Relaxed structures from a DFT study of Ga on Si's site next to a vacancy of Si in SiGe (F-43m)

They can include metastable forms and reference structures, such as a clean host or a free molecule. Learned potentials proposed many of the starting structures, and made any amorphous part.

A periodic cell (GaGe108Si106, net moment 1 μB), relaxed in HSE06:
215
Lattice="-0.0001 0 -16.6403 16.6402 0 0.0001 0 -16.6402 0" pbc="T T T"
Ge 11.114 -16.591 -16.614
Ge 13.878 -13.858 -16.637
Ge 0.015 -11.093 -16.636
Ge 5.548 -11.095 -16.638
Ge 11.1 -11.098 -16.635
Ge 8.342 -8.338 -16.627
Ge 13.875 -8.347 -16.613
Ge 0.01 -5.538 -16.626
Si 7.105 -4.131 -15.417
Si 1.391 -15.265 -15.256
Si 6.941 -15.253 -15.26
Si 4.161 -12.484 -15.255
Si 9.709 -12.479 -15.25
Si 1.399 -9.697 -15.253
Si 4.181 -6.917 -15.257
Si 9.73 -6.939 -15.258
Si 15.259 -6.934 -15.251
Si 12.465 -4.171 -15.274
Si 4.182 -1.392 -15.268
Si 9.735 -1.392 -15.304
Si 15.243 -1.393 -15.257
Si 12.499 -15.223 -15.233
Si 15.269 -12.479 -15.249
Si 6.935 -9.712 -15.249
Si 12.49 -9.726 -15.237
Si 1.398 -4.158 -15.247
Ge 5.642 -2.783 -13.962
Ge 13.872 -16.638 -13.864
Ge 0.009 -13.874 -13.865
Ge 5.55 -13.87 -13.869
Ge 11.097 -13.856 -13.856
Ge 2.779 -11.092 -13.867
Ge 8.324 -11.095 -13.863
Ge 13.878 -11.104 -13.852
Ge 0.008 -8.316 -13.862
Ge 5.555 -8.313 -13.871
Ge 11.108 -8.334 -13.859
Ge 13.863 -5.552 -13.871
Ge 2.79 -5.54 -13.868
Ge 8.344 -5.534 -13.903
Ge 11.1 -2.77 -13.885
Ge 16.638 -2.774 -13.869
Ge 2.785 -0.011 -13.872
Ge 8.328 -0.016 -13.898
Si 4.163 -15.257 -12.484
Si 9.715 -15.267 -12.495
Si 15.259 -15.256 -12.474
Si 1.391 -12.479 -12.48
Si 6.937 -12.483 -12.481
Si 12.485 -12.481 -12.466
Si 4.166 -9.702 -12.483
Si 9.71 -9.712 -12.474
Si 15.26 -9.702 -12.474
Si 1.397 -6.926 -12.479
Si 6.944 -6.913 -12.505
Si 12.483 -6.934 -12.477
Si 4.213 -4.15 -12.533
Si 9.717 -4.156 -12.494
Si 15.252 -4.16 -12.481
Si 1.39 -1.389 -12.484
Si 6.949 -1.392 -12.503
Si 12.483 -1.389 -12.485
Ge 2.776 -13.868 -11.095
Ge 8.323 -13.878 -11.102
Ge 13.869 -13.871 -11.086
Ge 0.003 -11.094 -11.09
Ge 5.55 -11.091 -11.097
Ge 11.096 -11.099 -11.083
Ge 2.776 -8.319 -11.094
Ge 8.325 -8.304 -11.109
Ge 13.871 -8.317 -11.085
Ge 0.003 -5.546 -11.091
Ge 5.552 -5.54 -11.113
Ge 11.097 -5.54 -11.096
Ge 2.798 -2.777 -11.121
Ge 8.328 -2.774 -11.104
Ge 13.866 -2.774 -11.092
Ge 0.003 -0.006 -11.088
Ge 5.552 -0.01 -11.108
Ge 11.095 -0.006 -11.096
Si 1.385 -15.252 -9.707
Si 6.936 -15.261 -9.715
Si 12.479 -15.257 -9.706
Si 4.161 -12.477 -9.711
Si 9.709 -12.494 -9.702
Si 15.254 -12.479 -9.702
Si 1.387 -9.703 -9.705
Si 6.938 -9.693 -9.72
Si 12.481 -9.709 -9.704
Si 4.162 -6.922 -9.716
Si 9.708 -6.927 -9.711
Si 15.252 -6.923 -9.695
Si 1.392 -4.151 -9.71
Si 6.927 -4.155 -9.724
Si 12.479 -4.157 -9.701
Si 4.16 -1.386 -9.715
Si 9.71 -1.392 -9.706
Si 15.249 -1.389 -9.699
Ge 5.545 -13.87 -8.33
Ge 11.091 -13.885 -8.305
Ge 16.637 -13.868 -8.317
Ge 2.771 -11.093 -8.321
Ge 8.317 -11.086 -8.332
Ge 13.866 -11.094 -8.313
Ge 5.543 -8.316 -8.329
Ge 11.097 -8.316 -8.326
Ge 16.638 -8.318 -8.315
Ge 2.772 -5.546 -8.319
Ge 8.31 -5.534 -8.34
Ge 13.862 -5.538 -8.303
Ge 5.548 -2.77 -8.326
Ge 11.093 -2.774 -8.309
Ge 16.62 -2.782 -8.301
Ge 2.767 -0.003 -8.324
Ge 8.321 -0.003 -8.322
Ge 13.856 -0.001 -8.314
Si 4.152 -15.252 -6.941
Si 9.701 -15.276 -6.91
Si 15.249 -15.258 -6.93
Si 1.382 -12.477 -6.933
Si 6.931 -12.473 -6.949
Si 12.479 -12.488 -6.931
Si 4.156 -9.698 -6.937
Si 9.717 -9.707 -6.939
Si 15.248 -9.7 -6.925
Si 1.374 -6.92 -6.928
Si 6.937 -6.926 -6.945
Si 12.466 -6.929 -6.93
Si 9.69 -4.17 -6.942
Si 4.158 -4.147 -6.935
Si 15.201 -4.136 -6.88
Si 1.375 -1.386 -6.932
Si 6.93 -1.382 -6.936
Si 12.479 -1.388 -6.914
Ge 5.541 -16.631 -5.554
Ge 8.317 -13.853 -5.561
Ge 5.534 -11.1 -5.557
Ge 8.287 -8.341 -5.555
Ge 5.542 -5.559 -5.552
Ge 11.07 -5.542 -5.563
Ge 8.338 -2.749 -5.551
Ge 2.766 -13.867 -5.548
Ge 13.862 -13.876 -5.54
Ge 11.097 -11.094 -5.547
Ge 16.636 -11.093 -5.543
Ge 2.764 -8.316 -5.549
Ge 13.864 -8.305 -5.54
Ge 16.617 -5.539 -5.536
Ge 2.765 -2.77 -5.545
Ge 13.78 -2.765 -5.461
Ge 11.084 -0.033 -5.508
Ge 16.632 0 -5.535
Si 1.383 -15.254 -4.159
Si 12.471 -15.263 -4.15
Si 6.906 -15.21 -4.182
Si 4.145 -12.474 -4.163
Si 9.708 -12.48 -4.164
Si 15.252 -12.487 -4.156
Si 1.382 -9.704 -4.155
Si 6.927 -9.726 -4.162
Si 12.489 -9.712 -4.163
Si 9.753 -6.97 -4.194
Si 4.153 -6.927 -4.156
Si 1.375 -4.155 -4.158
Si 6.929 -4.111 -4.173
Si 4.155 -1.378 -4.168
Si 15.234 -1.389 -4.159
Si 15.243 -6.925 -4.135
Si 9.673 -1.396 -4.074
Ga 12.325 -4.176 -3.991
Ge 8.206 -5.688 -2.921
Ge 8.283 -16.576 -2.802
Ge 11.093 -13.862 -2.771
Ge 16.624 -13.886 -2.768
Ge 5.531 -13.849 -2.776
Ge 2.765 -11.092 -2.775
Ge 8.323 -11.1 -2.773
Ge 13.873 -11.095 -2.77
Ge -0.001 -8.317 -2.771
Ge 5.543 -8.33 -2.794
Ge 11.116 -8.333 -2.76
Ge 2.767 -5.538 -2.772
Ge 16.622 -2.777 -2.768
Ge 5.544 -2.747 -2.766
Ge 2.769 -0.001 -2.773
Ge 13.817 -0.044 -2.764
Ge 13.866 -5.56 -2.727
Ge 10.727 -2.863 -2.445
Si 4.17 -15.263 -1.394
Si 15.225 -15.282 -1.381
Si 9.704 -15.245 -1.387
Si 1.385 -12.495 -1.384
Si 6.931 -12.479 -1.387
Si 12.485 -12.48 -1.386
Si 4.158 -9.708 -1.377
Si 9.715 -9.716 -1.39
Si 15.263 -9.712 -1.383
Si 12.506 -6.955 -1.364
Si 1.385 -6.927 -1.383
Si 4.165 -4.153 -1.395
Si 15.253 -4.174 -1.367
Si 1.381 -1.393 -1.391
Si 6.978 -1.373 -1.413
Si 12.383 -1.423 -1.358
Si 6.936 -6.952 -1.35
Ge 8.597 -2.785 -0.299
Ge 2.781 -13.879 -0.001
Ge 8.322 -13.859 -0.001
Ge 2.785 -8.303 0
Ge 11.086 -5.564 -0.031
Ge 5.571 -5.518 -0.007
Ge 2.777 -2.772 -0.003
Ge 13.847 -2.775 -0.006
Ge 5.569 -0.008 -0.006
Ge 16.635 -0.009 0.001

A periodic cell (GaGe108Si106, charge +1), relaxed in HSE06:
215
Lattice="-0.0001 0 -16.6403 16.6402 0 0.0001 0 -16.6402 0" pbc="T T T"
Ge 5.533 -16.631 -16.626
Ge 8.32 -13.863 -16.637
Ge 0.002 -11.101 -16.637
Ge 5.545 -11.091 -16.637
Ge 2.779 -8.329 -16.621
Ge 13.863 -8.32 -16.637
Ge 11.091 -5.545 -16.637
Ge 16.631 -5.533 -16.626
Ge 8.329 -2.779 -16.621
Ge 0.058 -0.058 -16.619
Ge 11.101 -0.002 -16.637
Si 1.388 -15.265 -15.253
Si 12.49 -15.256 -15.252
Si 4.158 -12.484 -15.257
Si 9.707 -12.476 -15.252
Si 15.256 -12.49 -15.252
Si 6.923 -9.691 -15.258
Si 12.475 -9.707 -15.252
Si 4.138 -6.886 -15.267
Si 9.691 -6.923 -15.258
Si 1.461 -4.196 -15.273
Si 12.483 -4.158 -15.257
Si 6.886 -4.138 -15.266
Si 4.196 -1.461 -15.273
Si 15.265 -1.388 -15.253
Si 6.937 -15.252 -15.249
Si 1.38 -9.713 -15.245
Si 15.252 -6.938 -15.249
Si 9.713 -1.38 -15.245
Ge 8.325 -16.635 -13.861
Ge 0.009 -13.871 -13.862
Ge 5.547 -13.866 -13.869
Ge 11.099 -13.865 -13.869
Ge 2.774 -11.097 -13.867
Ge 8.317 -11.084 -13.872
Ge 13.865 -11.099 -13.869
Ge 5.544 -8.295 -13.885
Ge 11.084 -8.317 -13.872
Ge 16.635 -8.325 -13.861
Ge 8.295 -5.544 -13.885
Ge 13.866 -5.547 -13.869
Ge 0.035 -2.777 -13.899
Ge 11.097 -2.774 -13.867
Ge 2.777 -0.036 -13.899
Ge 13.871 -0.009 -13.862
Ge 2.76 -5.575 -13.823
Ge 5.575 -2.76 -13.823
Si 4.167 -15.276 -12.501
Si 15.258 -15.258 -12.482
Si 9.713 -15.248 -12.479
Si 1.389 -12.482 -12.478
Si 6.932 -12.475 -12.486
Si 12.481 -12.481 -12.479
Si 4.154 -9.693 -12.494
Si 9.704 -9.704 -12.482
Si 15.248 -9.713 -12.479
Si 1.372 -6.954 -12.453
Si 6.926 -6.926 -12.483
Si 12.475 -6.932 -12.486
Si 4.162 -4.162 -12.474
Si 9.693 -4.154 -12.494
Si 15.276 -4.167 -12.501
Si 1.396 -1.397 -12.488
Si 6.954 -1.372 -12.453
Si 12.482 -1.389 -12.478
Ge 5.55 -16.633 -11.087
Ge 2.776 -13.881 -11.107
Ge 8.322 -13.86 -11.097
Ge 13.87 -13.87 -11.095
Ge -0.001 -11.099 -11.093
Ge 5.546 -11.085 -11.104
Ge 11.093 -11.093 -11.094
Ge 2.772 -8.33 -11.085
Ge 8.317 -8.318 -11.098
Ge 13.86 -8.323 -11.097
Ge 16.633 -5.55 -11.087
Ge 5.546 -5.546 -11.089
Ge 11.085 -5.546 -11.104
Ge 2.776 -2.776 -11.091
Ge 8.33 -2.772 -11.085
Ge 13.881 -2.777 -11.107
Ge 0.005 -0.005 -11.1
Ge 11.099 0.001 -11.093
Si 1.389 -15.256 -9.712
Si 12.484 -15.254 -9.706
Si 6.936 -15.244 -9.705
Si 4.161 -12.483 -9.717
Si 9.707 -12.478 -9.705
Si 15.254 -12.484 -9.706
Si 1.385 -9.716 -9.707
Si 6.932 -9.706 -9.711
Si 12.478 -9.707 -9.705
Si 4.16 -6.937 -9.708
Si 9.706 -6.932 -9.711
Si 15.244 -6.936 -9.705
Si 1.383 -4.16 -9.709
Si 6.937 -4.16 -9.708
Si 12.483 -4.161 -9.717
Si 4.16 -1.383 -9.709
Si 9.716 -1.386 -9.707
Si 15.256 -1.389 -9.712
Ge 8.333 -16.632 -8.328
Ge 0.001 -13.872 -8.322
Ge 5.552 -13.86 -8.316
Ge 11.097 -13.866 -8.321
Ge 2.771 -11.097 -8.323
Ge 8.32 -11.09 -8.321
Ge 13.865 -11.097 -8.321
Ge 5.547 -8.32 -8.323
Ge 11.09 -8.32 -8.321
Ge 16.632 -8.333 -8.328
Ge 13.86 -5.552 -8.316
Ge 2.771 -5.549 -8.329
Ge 8.32 -5.547 -8.323
Ge -0.001 -2.774 -8.322
Ge 5.549 -2.771 -8.329
Ge 11.097 -2.771 -8.323
Ge 2.774 0.001 -8.322
Ge 13.872 -0.001 -8.322
Si 1.385 -6.942 -6.951
Si 6.942 -1.385 -6.951
Si 9.712 -15.25 -6.929
Si 15.259 -15.259 -6.93
Si 4.154 -15.249 -6.933
Si 1.389 -12.481 -6.939
Si 6.933 -12.471 -6.927
Si 12.482 -12.482 -6.93
Si 4.169 -9.71 -6.935
Si 9.705 -9.705 -6.931
Si 15.25 -9.712 -6.929
Si 6.939 -6.939 -6.94
Si 12.471 -6.933 -6.927
Si 4.156 -4.156 -6.949
Si 9.71 -4.169 -6.934
Si 15.249 -4.154 -6.933
Si 1.378 -1.378 -6.939
Si 12.481 -1.389 -6.939
Ge 5.584 -16.631 -5.564
Ge 2.75 -8.329 -5.555
Ge 16.631 -5.584 -5.564
Ge 5.542 -5.542 -5.572
Ge 2.771 -2.771 -5.567
Ge 8.329 -2.75 -5.555
Ge 11.104 -16.636 -5.547
Ge 2.772 -13.859 -5.55
Ge 8.327 -13.858 -5.547
Ge 13.87 -13.87 -5.546
Ge 5.547 -11.086 -5.535
Ge 11.094 -11.094 -5.547
Ge 16.636 -11.104 -5.547
Ge 8.318 -8.318 -5.542
Ge 13.858 -8.327 -5.547
Ge 11.086 -5.547 -5.535
Ge 13.859 -2.772 -5.549
Ge 0.002 -0.002 -5.534
Si 1.4 -15.247 -4.165
Si 6.935 -15.24 -4.155
Si 4.162 -12.479 -4.158
Si 9.709 -12.473 -4.153
Si 1.388 -9.718 -4.155
Si 12.473 -9.709 -4.153
Si 4.194 -6.943 -4.169
Si 15.24 -6.935 -4.154
Si 6.943 -4.194 -4.169
Si 12.479 -4.162 -4.158
Si 1.349 -4.123 -4.183
Si 9.718 -1.388 -4.155
Si 15.247 -1.4 -4.164
Si 4.123 -1.349 -4.183
Si 12.491 -15.256 -4.15
Si 15.256 -12.491 -4.15
Si 6.935 -9.696 -4.15
Si 9.696 -6.935 -4.15
Ge 2.626 -5.673 -2.902
Ge 5.673 -2.626 -2.902
Ge 2.794 -16.608 -2.778
Ge 8.333 -16.628 -2.79
Ge 0.005 -13.882 -2.766
Ge 11.097 -13.866 -2.774
Ge 5.56 -13.847 -2.764
Ge 2.773 -11.101 -2.766
Ge 8.322 -11.082 -2.768
Ge 13.865 -11.097 -2.774
Ge 11.082 -8.322 -2.768
Ge 16.628 -8.333 -2.79
Ge 13.847 -5.56 -2.764
Ge 11.101 -2.773 -2.766
Ge 16.608 -2.794 -2.778
Ge 13.882 -0.005 -2.766
Ge 5.547 -8.313 -2.75
Ge 8.313 -5.547 -2.75
Si 15.294 -15.294 -1.368
Si 4.177 -15.24 -1.4
Si 9.714 -15.249 -1.373
Si 1.387 -12.489 -1.383
Si 6.943 -12.466 -1.383
Si 12.477 -12.477 -1.377
Si 4.154 -9.708 -1.382
Si 9.668 -9.668 -1.381
Si 15.249 -9.714 -1.373
Si 12.466 -6.943 -1.383
Si 6.811 -6.811 -1.364
Si 9.708 -4.154 -1.382
Si 15.24 -4.177 -1.4
Ga 1.493 -1.494 -1.421
Si 12.489 -1.387 -1.383
Si 1.365 -6.952 -1.34
Si 6.952 -1.365 -1.34
Ge 5.321 -5.321 -0.053
Ge 3.007 -3.006 -0.073
Ge 2.776 -13.877 0
Ge 13.882 -13.882 -0.005
Ge 11.074 -11.074 -0.001
Ge 8.253 -8.253 -0.003
Ge 13.877 -2.776 0

A periodic cell (GaGe108Si106, charge -3), relaxed in HSE06:
215
Lattice="-0.0001 0 -16.6403 16.6402 0 0.0001 0 -16.6402 0" pbc="T T T"
Ge 0.013 -11.091 -16.638
Ge 2.791 -8.278 -16.608
Ge 13.845 -8.338 -16.636
Ge 16.574 -5.586 -16.604
Ga 4.184 -1.614 -15.483
Si 1.397 -15.283 -15.261
Si 6.914 -15.288 -15.3
Si 12.485 -15.263 -15.264
Si 4.16 -12.489 -15.262
Si 9.702 -12.491 -15.26
Si 15.263 -12.485 -15.258
Si 1.401 -9.696 -15.255
Si 4.254 -6.883 -15.297
Si 6.913 -4.261 -15.305
Si 1.404 -4.195 -15.344
Si 12.474 -4.163 -15.254
Si 9.685 -1.405 -15.275
Si 15.27 -1.398 -15.268
Si 6.938 -9.699 -15.25
Si 12.474 -9.728 -15.248
Si 9.723 -6.952 -15.242
Si 15.206 -6.962 -15.23
Ge 2.789 -0.121 -13.991
Ge 0.011 -13.88 -13.883
Ge 5.543 -13.899 -13.889
Ge 11.093 -13.877 -13.875
Ge 2.779 -11.096 -13.867
Ge 8.315 -11.102 -13.87
Ge 13.875 -11.103 -13.866
Ge 0.001 -8.324 -13.862
Ge 5.538 -8.317 -13.869
Ge 11.103 -8.334 -13.857
Ge 2.79 -5.563 -13.912
Ge 8.332 -5.557 -13.883
Ge 13.849 -5.551 -13.851
Ge 5.575 -2.854 -13.913
Ge 0.038 -2.796 -13.911
Ge 11.082 -2.775 -13.873
Ge 8.301 -0.016 -13.886
Ge 13.878 -0.01 -13.879
Si 4.135 -15.322 -12.552
Si 9.696 -15.269 -12.498
Si 15.262 -15.26 -12.489
Si 1.394 -12.491 -12.487
Si 6.922 -12.498 -12.491
Si 12.479 -12.487 -12.484
Si 4.17 -9.711 -12.477
Si 9.7 -9.713 -12.475
Si 15.261 -9.712 -12.474
Si 1.406 -6.926 -12.497
Si 6.939 -6.937 -12.486
Si 12.474 -6.939 -12.459
Si 4.173 -4.181 -12.505
Si 9.705 -4.172 -12.481
Si 15.277 -4.165 -12.503
Si 1.397 -1.391 -12.512
Si 6.914 -1.43 -12.517
Si 12.485 -1.394 -12.492
Ge 2.791 -13.891 -11.121
Ge 8.319 -13.874 -11.103
Ge 13.872 -13.871 -11.1
Ge 0.013 -11.098 -11.09
Ge 5.548 -11.099 -11.09
Ge 11.095 -11.095 -11.093
Ge 2.779 -8.319 -11.095
Ge 8.314 -8.318 -11.086
Ge 13.879 -8.32 -11.081
Ge 5.539 -5.558 -11.094
Ge 0.016 -5.548 -11.1
Ge 11.089 -5.546 -11.077
Ge 2.786 -2.782 -11.12
Ge 8.313 -2.777 -11.104
Ge 13.885 -2.779 -11.111
Ge 0.011 -0.014 -11.11
Ge 5.543 -0.019 -11.128
Ge 11.093 -0.005 -11.106
Si 1.394 -15.257 -9.721
Si 6.922 -15.261 -9.727
Si 12.479 -15.255 -9.716
Si 4.158 -12.475 -9.704
Si 9.703 -12.48 -9.71
Si 15.256 -12.479 -9.709
Si 1.395 -9.7 -9.699
Si 6.926 -9.702 -9.695
Si 12.48 -9.703 -9.701
Si 4.162 -6.934 -9.694
Si 9.693 -6.928 -9.689
Si 15.272 -6.927 -9.697
Si 1.401 -4.155 -9.712
Si 6.923 -4.16 -9.708
Si 12.498 -4.159 -9.711
Si 4.161 -1.392 -9.718
Si 9.702 -1.391 -9.72
Si 15.263 -1.388 -9.715
Ge 2.779 -16.638 -8.325
Ge 13.875 -16.637 -8.332
Ge 0.013 -13.86 -8.328
Ge 5.548 -13.861 -8.329
Ge 11.095 -13.864 -8.324
Ge 2.787 -11.059 -8.288
Ge 8.321 -11.087 -8.316
Ge 13.873 -11.087 -8.317
Ge 0.022 -8.308 -8.299
Ge 5.546 -8.305 -8.294
Ge 11.093 -8.312 -8.312
Ge 2.785 -5.532 -8.306
Ge 8.302 -5.538 -8.301
Ge 13.882 -5.54 -8.31
Ge 0.014 -2.768 -8.32
Ge 5.543 -2.77 -8.312
Ge 11.095 -2.773 -8.338
Ge 8.315 0 -8.332
Si 12.474 -1.379 -6.958
Si 4.17 -15.248 -6.94
Si 9.7 -15.246 -6.942
Si 15.261 -15.245 -6.942
Si 1.395 -12.469 -6.929
Si 6.926 -12.465 -6.931
Si 12.48 -12.472 -6.933
Si 9.7 -9.693 -6.923
Si 15.263 -9.697 -6.926
Si 4.153 -9.635 -6.864
Si 1.404 -6.908 -6.899
Si 6.906 -6.905 -6.889
Si 12.484 -6.924 -6.925
Si 4.158 -4.144 -6.902
Si 9.708 -4.147 -6.936
Si 15.27 -4.149 -6.921
Si 1.401 -1.385 -6.926
Si 6.939 -1.38 -6.929
Ge 0.001 -16.632 -5.553
Ge 11.104 -16.628 -5.563
Ge 13.846 -2.766 -5.567
Ge 2.779 -13.865 -5.548
Ge 8.315 -13.857 -5.547
Ge 13.879 -13.852 -5.549
Ge 0.022 -11.069 -5.537
Ge 5.546 -11.065 -5.534
Ge 11.093 -11.082 -5.542
Ge 8.312 -8.302 -5.532
Ge 13.876 -8.309 -5.538
Ge 0.024 -5.52 -5.513
Ge 5.556 -5.485 -5.472
Ge 11.083 -5.543 -5.544
Ge 8.324 -2.772 -5.539
Ge 2.791 -2.738 -5.507
Ge 5.538 0 -5.546
Ge 2.806 -8.187 -5.416
Si 1.406 -15.267 -4.156
Si 6.939 -15.257 -4.166
Si 12.474 -15.229 -4.168
Si 4.162 -12.465 -4.163
Si 9.693 -12.46 -4.158
Si 15.272 -12.468 -4.157
Si 12.484 -9.696 -4.153
Si 12.473 -4.154 -4.162
Si 9.724 -1.373 -4.182
Si 15.206 -1.361 -4.192
Si 1.404 -9.67 -4.138
Si 6.906 -9.66 -4.134
Si 9.688 -6.91 -4.14
Si 15.265 -6.919 -4.148
Si 1.395 -4.117 -4.106
Si 6.906 -4.056 -4.091
Si 4.255 -1.428 -4.112
Si 4.147 -6.707 -3.937
Ge 13.849 -16.622 -2.78
Ge 0.016 -13.87 -2.778
Ge 5.539 -13.865 -2.788
Ge 11.089 -13.847 -2.775
Ge 2.785 -11.077 -2.762
Ge 8.302 -11.071 -2.767
Ge 13.883 -11.081 -2.77
Ge 11.083 -8.314 -2.772
Ge 8.281 -5.531 -2.761
Ge 13.859 -5.542 -2.771
Ge 11.084 -2.772 -2.775
Ge 16.574 -2.734 -2.816
Ge 2.79 -0.043 -2.793
Ge 8.332 -0.014 -2.787
Ge 0.024 -8.284 -2.75
Ge 5.556 -8.243 -2.714
Ge 5.365 -2.955 -2.582
Ge 2.776 -5.181 -2.41
Si 6.913 -1.435 -1.491
Si 4.173 -15.275 -1.411
Si 9.705 -15.251 -1.402
Si 15.278 -15.274 -1.394
Si 1.401 -12.483 -1.384
Si 6.923 -12.479 -1.39
Si 12.498 -12.481 -1.389
Si 4.158 -9.672 -1.373
Si 9.708 -9.707 -1.376
Si 15.27 -9.691 -1.378
Si 12.473 -6.933 -1.384
Si 9.688 -4.154 -1.384
Si 15.25 -4.16 -1.389
Si 1.404 -1.474 -1.424
Si 12.474 -1.384 -1.392
Si 1.395 -6.876 -1.347
Si 6.906 -6.862 -1.286
Ge 2.826 -3.17 -0.4
Ge 5.365 -5.354 -0.184
Ge 5.575 -0.043 -0.084
Ge 2.786 -13.891 -0.011
Ge 8.313 -13.875 -0.006
Ge 13.885 -13.881 -0.008
Ge 5.543 -11.082 0.001
Ge 11.095 -11.109 -0.003
Ge 8.324 -8.309 -0.002
Ge 11.084 -5.545 -0.001
Ge 8.272 -2.781 -0.011
Ge 13.861 -2.775 -0.004
Ge 0.038 -0.041 -0.026
Ge 11.082 -0.003 -0.004
